Relaxed structures from a DFT study of 3-hexyne adsorbed on Ru(0001), with a full layer of H in fcc hollows

They can include metastable forms and reference structures, such as a clean host or a free molecule. Learned potentials proposed many of the starting structures, and made any amorphous part.

A slab (C6H26Ru64), relaxed in r2SCAN+rVV10 with the first 32 atoms held:
96
Lattice="10.788 0 0 -5.394 9.3427 0 0 0 31" pbc="T T F"
Ru 0 1.557 5
Ru 2.697 1.557 5
Ru 5.394 1.557 5
Ru 8.091 1.557 5
Ru -1.349 3.893 5
Ru 1.349 3.893 5
Ru 4.045 3.893 5
Ru 6.743 3.893 5
Ru -2.697 6.229 5
Ru 0 6.229 5
Ru 2.697 6.229 5
Ru 5.394 6.229 5
Ru -4.045 8.564 5
Ru -1.349 8.564 5
Ru 1.349 8.564 5
Ru 4.045 8.564 5
Ru 1.349 0.779 7.126
Ru 4.045 0.779 7.126
Ru 6.743 0.779 7.126
Ru 9.44 0.779 7.126
Ru 0 3.114 7.126
Ru 2.697 3.114 7.126
Ru 5.394 3.114 7.126
Ru 8.091 3.114 7.126
Ru -1.349 5.45 7.126
Ru 1.349 5.45 7.126
Ru 4.045 5.45 7.126
Ru 6.743 5.45 7.126
Ru -2.697 7.786 7.126
Ru 0 7.786 7.126
Ru 2.697 7.786 7.126
Ru 5.394 7.786 7.126
Ru 0.001 1.561 9.223
Ru 2.697 1.552 9.23
Ru 5.408 1.561 9.231
Ru 8.094 1.568 9.249
Ru -1.36 3.881 9.235
Ru 1.352 3.89 9.23
Ru 4.055 3.894 9.233
Ru 6.761 3.895 9.247
Ru -2.7 6.227 9.236
Ru 2.699 6.231 9.199
Ru 5.398 6.239 9.222
Ru -4.044 8.555 9.225
Ru -1.346 8.562 9.236
Ru 1.344 8.565 9.22
Ru 4.055 8.563 9.231
Ru 0.003 6.231 9.25
Ru 1.354 0.777 11.332
Ru 4.056 0.77 11.336
Ru 6.736 0.773 11.334
Ru 9.462 0.753 11.319
Ru 0.035 3.105 11.316
Ru 2.71 3.116 11.328
Ru 5.369 3.074 11.305
Ru -1.334 5.447 11.315
Ru 1.379 5.448 11.324
Ru 4.01 5.472 11.307
Ru -2.695 7.787 11.333
Ru 0.016 7.812 11.342
Ru 2.696 7.778 11.319
Ru 5.399 7.798 11.335
Ru 6.781 5.429 11.448
Ru 8.102 3.184 11.598
H 5.308 4.776 12.234
H 9.46 2.276 12.328
H 0.186 4.625 12.339
H -1.336 7.082 12.344
H 2.698 0.001 12.364
H 5.403 0.006 12.398
H 6.818 2.224 12.404
H 1.358 2.319 12.371
H 4.021 2.317 12.373
H 2.731 4.671 12.38
H -4.032 6.987 12.392
H 1.346 6.998 12.372
H 4.044 7.007 12.365
H -5.376 9.334 12.383
H 2.704 9.334 12.352
C 7.264 4.456 13.21
H -1.567 5.303 13.195
C -2.146 4.359 13.437
H 5.396 3.612 13.944
H -0.944 1.692 14.314
C 6.301 4.098 14.318
H 5.347 6.046 14.429
H -0.4 4.014 14.604
C -1.465 3.771 14.667
H 8.165 1.909 14.774
C 9.177 2.277 14.948
H 6.773 3.396 15.01
C 5.908 5.37 15.076
H 6.792 5.906 15.431
H -1.854 4.342 15.521
H 5.288 5.118 15.937
H 9.44 2.071 15.988

A slab (C6H26Ru64), relaxed in r2SCAN+rVV10 with the first 32 atoms held:
96
Lattice="10.788 0 0 -5.394 9.3427 0 0 0 31" pbc="T T F"
Ru 0 1.557 5
Ru 2.697 1.557 5
Ru 5.394 1.557 5
Ru 8.091 1.557 5
Ru -1.349 3.893 5
Ru 1.349 3.893 5
Ru 4.045 3.893 5
Ru 6.743 3.893 5
Ru -2.697 6.229 5
Ru 0 6.229 5
Ru 2.697 6.229 5
Ru 5.394 6.229 5
Ru -4.045 8.564 5
Ru -1.349 8.564 5
Ru 1.349 8.564 5
Ru 4.045 8.564 5
Ru 1.349 0.779 7.126
Ru 4.045 0.779 7.126
Ru 6.743 0.779 7.126
Ru 9.44 0.779 7.126
Ru 0 3.114 7.126
Ru 2.697 3.114 7.126
Ru 5.394 3.114 7.126
Ru 8.091 3.114 7.126
Ru -1.349 5.45 7.126
Ru 1.349 5.45 7.126
Ru 4.045 5.45 7.126
Ru 6.743 5.45 7.126
Ru -2.697 7.786 7.126
Ru 0 7.786 7.126
Ru 2.697 7.786 7.126
Ru 5.394 7.786 7.126
Ru -0.012 1.543 9.224
Ru 2.716 1.541 9.226
Ru 5.388 1.552 9.241
Ru 8.104 1.554 9.238
Ru -1.359 3.905 9.213
Ru 1.353 3.916 9.217
Ru 4.06 3.905 9.213
Ru 6.745 3.892 9.208
Ru -2.688 6.232 9.232
Ru 0.008 6.213 9.239
Ru 2.695 6.215 9.243
Ru 5.389 6.232 9.233
Ru -4.045 8.564 9.244
Ru -1.351 8.573 9.237
Ru 1.351 8.559 9.225
Ru 4.058 8.573 9.241
H 1.351 2.297 10.443
Ru 4.092 0.742 11.333
Ru 9.399 0.733 11.333
Ru 6.751 0.77 11.326
Ru 5.428 3.126 11.311
Ru 8.06 3.127 11.314
Ru -1.35 5.45 11.335
Ru 6.744 5.442 11.323
Ru 4.058 5.458 11.343
Ru -2.686 7.77 11.331
Ru 0.007 7.777 11.328
Ru 2.7 7.774 11.333
Ru 5.388 7.775 11.341
Ru 1.354 5.466 11.351
Ru -0.003 3.102 11.463
Ru 2.705 3.108 11.469
Ru 1.358 0.814 11.617
H 4.151 2.37 12.299
H 9.348 2.401 12.296
H 6.75 2.333 12.366
H -0.012 4.67 12.397
H 2.719 4.668 12.406
H 5.409 4.669 12.376
H 8.084 4.674 12.369
H -4.034 6.986 12.363
H -1.338 7.002 12.374
H 1.35 6.997 12.38
H 4.05 6.995 12.385
H -2.721 9.256 12.404
H 0.03 9.324 12.379
H 2.687 9.33 12.39
H 5.432 9.258 12.423
C 0.662 2.205 13.198
C 2.038 2.288 13.225
H 9.723 1.33 14.144
H 3.9 0.245 14.256
C -0.184 1.92 14.414
H 3.795 2.695 14.376
H -1.307 3.777 14.446
C 2.861 2.139 14.487
H 2.29 0.082 14.948
C 3.181 0.712 14.931
H 0.397 1.314 15.118
C -0.632 3.215 15.094
H 2.296 2.641 15.281
H 0.219 3.86 15.322
H 3.618 0.725 15.931
H -1.154 2.992 16.026

A slab (C6H26Ru64), relaxed in r2SCAN+rVV10 with the first 32 atoms held:
96
Lattice="10.788 0 0 -5.394 9.3427 0 0 0 31" pbc="T T F"
Ru 0 1.557 5
Ru 2.697 1.557 5
Ru 5.394 1.557 5
Ru 8.091 1.557 5
Ru -1.349 3.893 5
Ru 1.349 3.893 5
Ru 4.045 3.893 5
Ru 6.743 3.893 5
Ru -2.697 6.229 5
Ru 0 6.229 5
Ru 2.697 6.229 5
Ru 5.394 6.229 5
Ru -4.045 8.564 5
Ru -1.349 8.564 5
Ru 1.349 8.564 5
Ru 4.045 8.564 5
Ru 1.349 0.779 7.126
Ru 4.045 0.779 7.126
Ru 6.743 0.779 7.126
Ru 9.44 0.779 7.126
Ru 0 3.114 7.126
Ru 2.697 3.114 7.126
Ru 5.394 3.114 7.126
Ru 8.091 3.114 7.126
Ru -1.349 5.45 7.126
Ru 1.349 5.45 7.126
Ru 4.045 5.45 7.126
Ru 6.743 5.45 7.126
Ru -2.697 7.786 7.126
Ru 0 7.786 7.126
Ru 2.697 7.786 7.126
Ru 5.394 7.786 7.126
Ru 2.703 1.549 9.231
Ru 5.398 1.546 9.232
Ru 0.003 1.555 9.202
Ru 8.087 1.556 9.213
Ru -1.349 3.883 9.217
Ru 1.35 3.897 9.232
Ru 4.052 3.893 9.228
Ru 6.757 3.899 9.24
Ru -2.689 6.228 9.233
Ru -0.009 6.234 9.248
Ru 2.693 6.229 9.231
Ru 5.411 6.233 9.236
Ru -1.346 8.547 9.248
Ru -4.052 8.565 9.215
Ru 1.348 8.563 9.245
Ru 4.047 8.557 9.21
Ru 1.331 0.802 11.309
Ru 4.067 0.826 11.313
Ru 6.759 0.798 11.329
Ru 9.449 0.783 11.312
Ru 0.019 3.076 11.306
Ru 2.708 3.113 11.325
Ru 5.409 3.118 11.336
Ru 8.088 3.084 11.335
Ru 1.401 5.439 11.309
Ru 4.06 5.447 11.331
Ru 6.697 5.419 11.348
Ru 2.726 7.783 11.323
Ru 5.378 7.796 11.331
Ru -1.286 5.447 11.484
Ru -2.661 7.829 11.485
Ru -0.029 7.761 11.531
H -2.709 6.205 12.154
H 2.599 0.07 12.308
H 0.029 4.544 12.307
H 5.501 0.014 12.368
H 10.777 0.007 12.364
H 1.357 2.331 12.371
H 6.759 2.338 12.393
H 9.451 2.313 12.363
H 4.058 2.355 12.376
H -2.582 4.499 12.413
H 2.727 4.661 12.374
H 5.373 4.652 12.402
H 4.062 7.006 12.38
H 1.422 7.09 12.368
H -4.136 7.173 12.406
H 2.719 9.34 12.351
C -0.805 6.512 13.199
C -1.495 7.716 13.197
H 3.8 0.342 14.06
H 0.873 5.485 14.072
C -0.07 5.941 14.386
C -1.614 8.64 14.382
H -1.081 4.023 14.475
H -3.778 8.602 14.54
H -0.749 8.502 15.039
C -0.91 4.891 15.114
H 0.19 6.752 15.075
C -2.906 8.384 15.159
H -1.884 5.289 15.402
H -2.976 7.343 15.48
H -0.395 4.558 16.017
H -2.945 9.018 16.046

A slab (C6H26Ru64), relaxed in r2SCAN+rVV10 with the first 32 atoms held:
96
Lattice="10.788 0 0 -5.394 9.3427 0 0 0 31" pbc="T T F"
Ru 0 1.557 5
Ru 2.697 1.557 5
Ru 5.394 1.557 5
Ru 8.091 1.557 5
Ru -1.349 3.893 5
Ru 1.349 3.893 5
Ru 4.045 3.893 5
Ru 6.743 3.893 5
Ru -2.697 6.229 5
Ru 0 6.229 5
Ru 2.697 6.229 5
Ru 5.394 6.229 5
Ru -4.045 8.564 5
Ru -1.349 8.564 5
Ru 1.349 8.564 5
Ru 4.045 8.564 5
Ru 1.349 0.779 7.126
Ru 4.045 0.779 7.126
Ru 6.743 0.779 7.126
Ru 9.44 0.779 7.126
Ru 0 3.114 7.126
Ru 2.697 3.114 7.126
Ru 5.394 3.114 7.126
Ru 8.091 3.114 7.126
Ru -1.349 5.45 7.126
Ru 1.349 5.45 7.126
Ru 4.045 5.45 7.126
Ru 6.743 5.45 7.126
Ru -2.697 7.786 7.126
Ru 0 7.786 7.126
Ru 2.697 7.786 7.126
Ru 5.394 7.786 7.126
Ru 0.004 1.555 9.23
Ru 2.702 1.554 9.233
Ru 5.399 1.554 9.233
Ru 8.096 1.555 9.231
Ru -1.344 3.89 9.231
Ru 1.353 3.89 9.231
Ru 4.051 3.89 9.231
Ru 6.748 3.89 9.232
Ru -2.692 6.227 9.235
Ru 0.005 6.225 9.232
Ru 2.702 6.226 9.232
Ru 5.399 6.225 9.231
Ru -4.04 8.562 9.234
Ru -1.344 8.562 9.236
Ru 1.354 8.562 9.23
Ru 4.051 8.562 9.231
Ru 1.359 0.774 11.336
Ru 4.053 0.776 11.339
Ru 6.75 0.774 11.338
Ru 9.445 0.776 11.336
Ru 0.006 3.111 11.336
Ru 2.706 3.11 11.338
Ru 5.401 3.11 11.338
Ru 8.099 3.11 11.337
Ru -1.341 5.445 11.336
Ru 1.357 5.445 11.336
Ru 4.054 5.445 11.337
Ru 6.75 5.447 11.339
Ru -2.691 7.783 11.342
Ru 0.008 7.782 11.335
Ru 2.705 7.782 11.336
Ru 5.403 7.779 11.336
H 2.709 0.005 12.367
H 5.403 -0.001 12.371
H -1.335 2.329 12.377
H 1.358 2.339 12.368
H 4.053 2.333 12.376
H 6.753 2.329 12.373
H -2.692 4.665 12.372
H 0.016 4.663 12.369
H 2.707 4.666 12.374
H 5.404 4.667 12.375
H -1.336 6.997 12.359
H 1.369 6.993 12.368
H 4.05 6.999 12.37
H 6.748 6.995 12.374
H 2.708 9.335 12.376
H 5.395 9.336 12.357
H 1.19 0.697 14.243
H 0.04 7.68 14.243
H -1.309 5.557 14.5
H 5.492 7.771 14.488
C -1.77 8.18 15.15
C 1.289 0.11 15.167
C -0.51 7.46 15.169
C -2.827 8.764 15.151
H 0.281 5.444 15.268
C -0.687 5.946 15.308
C 5.49 8.503 15.298
H 4.552 9.06 15.252
H 1.279 0.839 15.984
H 0.115 7.841 15.983
H 5.531 7.959 16.242
H -1.172 5.699 16.253

A slab (C6H26Ru64), relaxed in r2SCAN+rVV10 with the first 32 atoms held:
96
Lattice="10.788 0 0 -5.394 9.3427 0 0 0 31" pbc="T T F"
Ru 0 1.557 5
Ru 2.697 1.557 5
Ru 5.394 1.557 5
Ru 8.091 1.557 5
Ru -1.349 3.893 5
Ru 1.349 3.893 5
Ru 4.045 3.893 5
Ru 6.743 3.893 5
Ru -2.697 6.229 5
Ru 0 6.229 5
Ru 2.697 6.229 5
Ru 5.394 6.229 5
Ru -4.045 8.564 5
Ru -1.349 8.564 5
Ru 1.349 8.564 5
Ru 4.045 8.564 5
Ru 1.349 0.779 7.126
Ru 4.045 0.779 7.126
Ru 6.743 0.779 7.126
Ru 9.44 0.779 7.126
Ru 0 3.114 7.126
Ru 2.697 3.114 7.126
Ru 5.394 3.114 7.126
Ru 8.091 3.114 7.126
Ru -1.349 5.45 7.126
Ru 1.349 5.45 7.126
Ru 4.045 5.45 7.126
Ru 6.743 5.45 7.126
Ru -2.697 7.786 7.126
Ru 0 7.786 7.126
Ru 2.697 7.786 7.126
Ru 5.394 7.786 7.126
Ru -0.003 1.555 9.224
Ru 2.703 1.559 9.224
Ru 5.398 1.555 9.223
Ru 8.097 1.56 9.236
Ru 1.355 3.884 9.22
Ru 4.049 3.896 9.227
Ru 6.746 3.889 9.232
Ru -2.693 6.229 9.226
Ru 0.019 6.229 9.226
Ru 2.694 6.22 9.236
Ru 5.394 6.229 9.234
Ru -4.043 8.559 9.238
Ru -1.34 8.568 9.234
Ru 1.357 8.567 9.223
Ru -1.339 3.902 9.254
Ru 4.041 8.557 9.275
Ru 1.349 0.775 11.326
Ru 4.029 0.796 11.324
Ru 6.76 0.795 11.318
Ru 9.451 0.805 11.343
Ru -0.001 3.102 11.329
Ru 2.705 3.098 11.326
Ru 5.401 3.116 11.336
Ru 8.094 3.106 11.347
Ru 4.078 5.443 11.33
Ru -1.343 5.464 11.306
Ru 6.768 5.466 11.337
Ru -2.703 7.789 11.298
Ru -0.033 7.76 11.339
Ru 5.407 7.785 11.348
Ru 1.363 5.523 11.413
Ru 2.679 7.762 11.364
H 8.107 0.023 12.344
H 0.052 4.631 12.311
H 2.706 4.649 12.311
H -0.014 9.329 12.263
H 1.373 2.332 12.363
H 4.056 2.334 12.377
H 6.737 2.344 12.377
H -1.34 2.36 12.397
H -2.699 4.68 12.365
H 5.406 4.663 12.37
H -4.001 6.985 12.39
H 4.109 6.984 12.364
H -5.392 9.341 12.378
H -2.679 9.342 12.365
C 1.352 6.573 13.316
H 2.08 7.451 13.277
C -0.021 7.142 13.415
H -0.753 6.319 13.507
H 6.25 0.551 14.073
H 1.13 3.763 14.213
H -1.296 8.603 14.349
H 2.915 5.495 14.352
C 1.875 5.781 14.532
C -0.333 8.123 14.549
C 1.058 4.566 14.946
C 0.711 9.179 14.886
H 0.001 4.812 15.071
H 1.684 8.74 15.114
H 1.89 6.489 15.372
H -0.491 7.506 15.446
H 5.786 0.404 15.762
H 1.424 4.183 15.9

The free adsorbate (C6H10), relaxed in r2SCAN+rVV10:
16
C6H10
C 2.295 -1.805 0.358
C 2.044 -0.37 -0.116
C 0.631 -0.062 -0.262
C -0.548 0.157 -0.381
C -1.964 0.463 -0.51
C -2.377 1.71 0.278
H 1.825 -1.978 1.326
H 3.365 -1.993 0.454
H 1.88 -2.521 -0.35
H 2.55 -0.205 -1.072
H 2.496 0.334 0.59
H -2.209 0.599 -1.569
H -2.551 -0.397 -0.172
H -2.17 1.58 1.34
H -3.443 1.904 0.154
H -1.825 2.583 -0.068

A slab (C6H26Ru64), relaxed in rev-vdW-DF2 with the first 32 atoms held:
96
Lattice="10.8452 0 0 -5.4226 9.3922 0 0 0 31.1643" pbc="T T F"
Ru 0 1.565 5.027
Ru 2.711 1.565 5.027
Ru 5.423 1.565 5.027
Ru 8.134 1.565 5.027
Ru -1.356 3.914 5.027
Ru 1.356 3.914 5.027
Ru 4.066 3.914 5.027
Ru 6.779 3.914 5.027
Ru -2.711 6.262 5.027
Ru 0 6.262 5.027
Ru 2.711 6.262 5.027
Ru 5.423 6.262 5.027
Ru -4.066 8.609 5.027
Ru -1.356 8.609 5.027
Ru 1.356 8.609 5.027
Ru 4.066 8.609 5.027
Ru 1.356 0.783 7.164
Ru 4.066 0.783 7.164
Ru 6.779 0.783 7.164
Ru 9.49 0.783 7.164
Ru 0 3.131 7.164
Ru 2.711 3.131 7.164
Ru 5.423 3.131 7.164
Ru 8.134 3.131 7.164
Ru -1.356 5.479 7.164
Ru 1.356 5.479 7.164
Ru 4.066 5.479 7.164
Ru 6.779 5.479 7.164
Ru -2.711 7.827 7.164
Ru 0 7.827 7.164
Ru 2.711 7.827 7.164
Ru 5.423 7.827 7.164
Ru 2.713 6.265 9.249
Ru 0.001 1.568 9.271
Ru 2.712 1.56 9.278
Ru 5.436 1.568 9.278
Ru 8.137 1.576 9.298
Ru -1.366 3.902 9.285
Ru 1.359 3.91 9.278
Ru 4.076 3.914 9.279
Ru 6.797 3.916 9.296
Ru -2.715 6.259 9.285
Ru 0.003 6.264 9.297
Ru 5.428 6.27 9.271
Ru -4.065 8.601 9.274
Ru -1.353 8.607 9.284
Ru 1.352 8.61 9.269
Ru 4.076 8.608 9.279
Ru 1.361 0.78 11.391
Ru 4.077 0.775 11.395
Ru 6.773 0.777 11.393
Ru 9.512 0.758 11.379
Ru 0.033 3.122 11.375
Ru 2.723 3.132 11.387
Ru 5.397 3.092 11.364
Ru -1.339 5.478 11.372
Ru 1.384 5.477 11.383
Ru 4.033 5.499 11.365
Ru -2.709 7.828 11.392
Ru 2.711 7.82 11.379
Ru 5.427 7.837 11.394
Ru 0.015 7.85 11.4
Ru 6.817 5.456 11.504
Ru 8.143 3.2 11.654
H 5.338 4.795 12.304
H 2.712 0.002 12.432
H 1.366 2.333 12.437
H 4.045 2.332 12.442
H 9.511 2.286 12.4
H 0.187 4.644 12.412
H 2.742 4.696 12.445
H 1.353 7.035 12.44
H 4.067 7.041 12.434
H -1.344 7.124 12.417
H 2.719 9.387 12.422
H 5.431 0.004 12.463
H 6.842 2.24 12.471
H -4.054 7.024 12.458
H -5.405 9.384 12.45
C 7.304 4.471 13.275
H -1.583 5.341 13.261
C -2.156 4.383 13.501
H 5.414 3.662 14.015
H -0.977 1.707 14.38
C 6.339 4.127 14.39
H 5.428 6.108 14.532
C -1.465 3.804 14.736
H -0.392 4.045 14.66
H 8.204 1.946 14.926
C 9.234 2.311 15.043
H 6.799 3.4 15.077
C 5.979 5.402 15.17
H 6.883 5.914 15.535
H -1.845 4.393 15.593
H 5.351 5.151 16.036
H 9.549 2.115 16.078

A slab (C6H26Ru64), relaxed in vdW-DF2 with the first 32 atoms held:
96
Lattice="11.1785 0 0 -5.5893 9.6809 0 0 0 32.1222" pbc="T T F"
Ru 0 1.613 5.181
Ru 2.795 1.613 5.181
Ru 5.589 1.613 5.181
Ru 8.384 1.613 5.181
Ru -1.398 4.034 5.181
Ru 1.398 4.034 5.181
Ru 4.191 4.034 5.181
Ru 6.987 4.034 5.181
Ru -2.795 6.455 5.181
Ru 0 6.455 5.181
Ru 2.795 6.455 5.181
Ru 5.589 6.455 5.181
Ru -4.191 8.874 5.181
Ru -1.398 8.874 5.181
Ru 1.398 8.874 5.181
Ru 4.191 8.874 5.181
Ru 1.398 0.807 7.384
Ru 4.191 0.807 7.384
Ru 6.987 0.807 7.384
Ru 9.782 0.807 7.384
Ru 0 3.227 7.384
Ru 2.795 3.227 7.384
Ru 5.589 3.227 7.384
Ru 8.384 3.227 7.384
Ru -1.398 5.647 7.384
Ru 1.398 5.647 7.384
Ru 4.191 5.647 7.384
Ru 6.987 5.647 7.384
Ru -2.795 8.068 7.384
Ru 0 8.068 7.384
Ru 2.795 8.068 7.384
Ru 5.589 8.068 7.384
Ru 2.798 6.457 9.536
Ru 1.4 8.873 9.549
Ru 0.005 1.61 9.556
Ru 2.796 1.607 9.567
Ru 5.599 1.609 9.563
Ru 8.393 1.631 9.617
Ru -1.401 4.021 9.561
Ru 1.405 4.028 9.559
Ru 4.2 4.032 9.555
Ru 7.004 4.048 9.588
Ru -2.806 6.45 9.562
Ru 0.003 6.452 9.578
Ru 5.602 6.458 9.564
Ru -4.19 8.861 9.56
Ru -1.392 8.871 9.57
Ru 4.203 8.874 9.571
Ru 1.399 0.797 11.745
Ru 4.205 0.79 11.749
Ru 6.976 0.792 11.744
Ru 0.019 3.207 11.719
Ru 2.806 3.227 11.742
Ru 5.561 3.176 11.697
Ru 1.437 5.644 11.734
Ru -1.382 5.65 11.679
Ru 4.148 5.666 11.708
Ru -2.793 8.049 11.744
Ru 0.019 8.082 11.749
Ru 2.791 8.055 11.732
Ru 9.818 0.779 11.753
Ru 5.6 8.073 11.751
Ru 8.395 3.279 11.867
Ru 7.075 5.593 11.939
H 5.518 4.916 12.595
H 7.015 2.34 12.739
H 0.103 4.816 12.69
H -1.379 7.307 12.74
H 8.395 0.001 12.751
H 1.413 2.415 12.758
H 4.164 2.399 12.77
H 9.799 2.383 12.76
H 2.811 4.825 12.789
H 1.393 7.249 12.773
H 6.986 7.232 12.803
H 4.2 7.259 12.76
H -5.564 9.67 12.801
H -2.791 9.677 12.755
H -0.005 9.67 12.801
C 7.559 4.727 13.88
H -1.576 5.338 13.891
H 5.636 3.759 14.31
C -2.337 4.71 14.357
C 6.46 4.241 14.834
H 0.148 3.403 14.975
H 5.414 6.161 15.01
H 6.863 3.487 15.518
C -1.832 4.055 15.639
H 0.125 5.035 15.649
H 8.952 3.037 15.719
C 5.891 5.425 15.66
C -0.295 4.03 15.751
H 6.681 5.931 16.22
H 5.145 5.059 16.37
H -2.246 4.609 16.493
H 0.01 3.634 16.722

A slab (C6H26Ru64), relaxed in rev-vdW-DF2 with the first 32 atoms held:
96
Lattice="10.8452 0 0 -5.4226 9.3922 0 0 0 31.1643" pbc="T T F"
Ru 0 1.565 5.027
Ru 2.711 1.565 5.027
Ru 5.423 1.565 5.027
Ru 8.134 1.565 5.027
Ru -1.356 3.914 5.027
Ru 1.356 3.914 5.027
Ru 4.066 3.914 5.027
Ru 6.779 3.914 5.027
Ru -2.711 6.262 5.027
Ru 0 6.262 5.027
Ru 2.711 6.262 5.027
Ru 5.423 6.262 5.027
Ru -4.066 8.609 5.027
Ru -1.356 8.609 5.027
Ru 1.356 8.609 5.027
Ru 4.066 8.609 5.027
Ru 1.356 0.783 7.164
Ru 4.066 0.783 7.164
Ru 6.779 0.783 7.164
Ru 9.49 0.783 7.164
Ru 0 3.131 7.164
Ru 2.711 3.131 7.164
Ru 5.423 3.131 7.164
Ru 8.134 3.131 7.164
Ru -1.356 5.479 7.164
Ru 1.356 5.479 7.164
Ru 4.066 5.479 7.164
Ru 6.779 5.479 7.164
Ru -2.711 7.827 7.164
Ru 0 7.827 7.164
Ru 2.711 7.827 7.164
Ru 5.423 7.827 7.164
Ru -0.002 1.562 9.273
Ru 2.717 1.567 9.274
Ru 5.427 1.564 9.272
Ru 8.14 1.568 9.284
Ru -1.347 3.922 9.3
Ru 1.363 3.907 9.27
Ru 4.071 3.916 9.275
Ru 6.782 3.909 9.281
Ru -2.707 6.262 9.274
Ru 0.018 6.263 9.276
Ru 2.708 6.252 9.284
Ru 5.424 6.261 9.282
Ru -4.064 8.605 9.286
Ru -1.347 8.613 9.282
Ru 1.364 8.611 9.272
Ru 4.063 8.602 9.321
Ru 1.356 0.778 11.387
Ru 4.052 0.798 11.382
Ru 6.795 0.794 11.377
Ru 9.5 0.806 11.403
Ru 0 3.118 11.386
Ru 2.72 3.115 11.386
Ru 5.429 3.133 11.395
Ru 8.136 3.122 11.406
Ru -1.353 5.492 11.366
Ru 4.095 5.473 11.388
Ru 6.803 5.493 11.395
Ru -2.715 7.83 11.358
Ru -0.032 7.8 11.403
Ru 2.7 7.807 11.411
Ru 5.433 7.827 11.407
Ru 1.367 5.553 11.474
H -0.01 9.378 12.338
H 8.146 0.021 12.417
H 1.379 2.347 12.432
H 4.077 2.347 12.445
H 6.773 2.354 12.444
H -2.713 4.704 12.434
H 0.047 4.658 12.377
H 2.72 4.677 12.382
H 5.433 4.689 12.437
H 4.131 7.016 12.437
H -5.421 9.391 12.447
H -2.692 9.387 12.434
H -1.349 2.369 12.463
H -4.023 7.025 12.455
C 1.335 6.577 13.413
H 2.084 7.438 13.384
C -0.033 7.168 13.488
H -0.786 6.351 13.566
H 6.324 0.509 14.161
H 0.958 3.759 14.287
H 2.849 5.405 14.442
H -1.308 8.661 14.398
C 1.815 5.743 14.623
C -0.351 8.157 14.619
C 0.94 4.563 15.035
C 0.709 9.194 14.982
H -0.109 4.863 15.182
H 1.67 8.731 15.251
H 1.868 6.448 15.476
H -0.545 7.539 15.519
H 5.795 0.392 15.848
H 1.302 4.146 15.986

A slab (C6H26Ru64), relaxed in vdW-DF2 with the first 32 atoms held:
96
Lattice="11.1785 0 0 -5.5893 9.6809 0 0 0 32.1222" pbc="T T F"
Ru 0 1.613 5.181
Ru 2.795 1.613 5.181
Ru 5.589 1.613 5.181
Ru 8.384 1.613 5.181
Ru -1.398 4.034 5.181
Ru 1.398 4.034 5.181
Ru 4.191 4.034 5.181
Ru 6.987 4.034 5.181
Ru -2.795 6.455 5.181
Ru 0 6.455 5.181
Ru 2.795 6.455 5.181
Ru 5.589 6.455 5.181
Ru -4.191 8.874 5.181
Ru -1.398 8.874 5.181
Ru 1.398 8.874 5.181
Ru 4.191 8.874 5.181
Ru 1.398 0.807 7.384
Ru 4.191 0.807 7.384
Ru 6.987 0.807 7.384
Ru 9.782 0.807 7.384
Ru 0 3.227 7.384
Ru 2.795 3.227 7.384
Ru 5.589 3.227 7.384
Ru 8.384 3.227 7.384
Ru -1.398 5.647 7.384
Ru 1.398 5.647 7.384
Ru 4.191 5.647 7.384
Ru 6.987 5.647 7.384
Ru -2.795 8.068 7.384
Ru 0 8.068 7.384
Ru 2.795 8.068 7.384
Ru 5.589 8.068 7.384
Ru 0.001 1.609 9.555
Ru 2.801 1.615 9.562
Ru 5.594 1.612 9.557
Ru 8.39 1.617 9.568
Ru -1.39 4.039 9.58
Ru 1.409 4.034 9.562
Ru 4.196 4.034 9.562
Ru 6.989 4.028 9.566
Ru 2.789 6.439 9.565
Ru -2.793 6.454 9.555
Ru 0.023 6.461 9.569
Ru 5.592 6.452 9.568
Ru -4.187 8.87 9.571
Ru -1.379 8.875 9.574
Ru 1.398 8.87 9.556
Ru 4.195 8.869 9.591
Ru 1.396 0.804 11.74
Ru 4.175 0.824 11.732
Ru 7.009 0.809 11.726
Ru 9.795 0.826 11.749
Ru 0.002 3.195 11.726
Ru 2.807 3.206 11.743
Ru 4.207 5.65 11.739
Ru -1.412 5.662 11.693
Ru 7.013 5.661 11.746
Ru -2.791 8.061 11.701
Ru 2.803 8.063 11.707
Ru 5.597 3.226 11.75
Ru 8.386 3.213 11.757
Ru -0.02 8.023 11.805
Ru 5.597 8.069 11.756
Ru 1.403 5.737 11.878
H 0.017 4.804 12.663
H 2.804 4.826 12.727
H -0.01 9.676 12.669
H 2.804 9.676 12.744
H 0.004 0 12.777
H -1.403 2.433 12.79
H 1.421 2.426 12.772
H 4.207 2.425 12.783
H 6.983 2.423 12.775
H -2.795 4.843 12.765
H 5.597 4.839 12.757
H -4.158 7.246 12.779
H 4.231 7.238 12.767
H -2.778 9.665 12.757
C 1.247 6.608 14.008
H -0.89 6.669 14.03
C -0.039 7.36 13.983
H 2.094 7.301 14.064
H 6.756 0.34 14.63
H 0.177 3.851 14.677
H -1.168 9.021 14.815
H 2.394 5.023 14.965
C 1.465 5.57 15.147
C -0.284 8.432 15.078
C 0.334 4.578 15.475
C 0.875 9.372 15.457
H -0.617 5.085 15.659
H 1.762 8.819 15.776
H 1.647 6.177 16.048
H -0.563 7.866 15.981
H 6.158 0.334 16.286
H 0.591 4.021 16.38
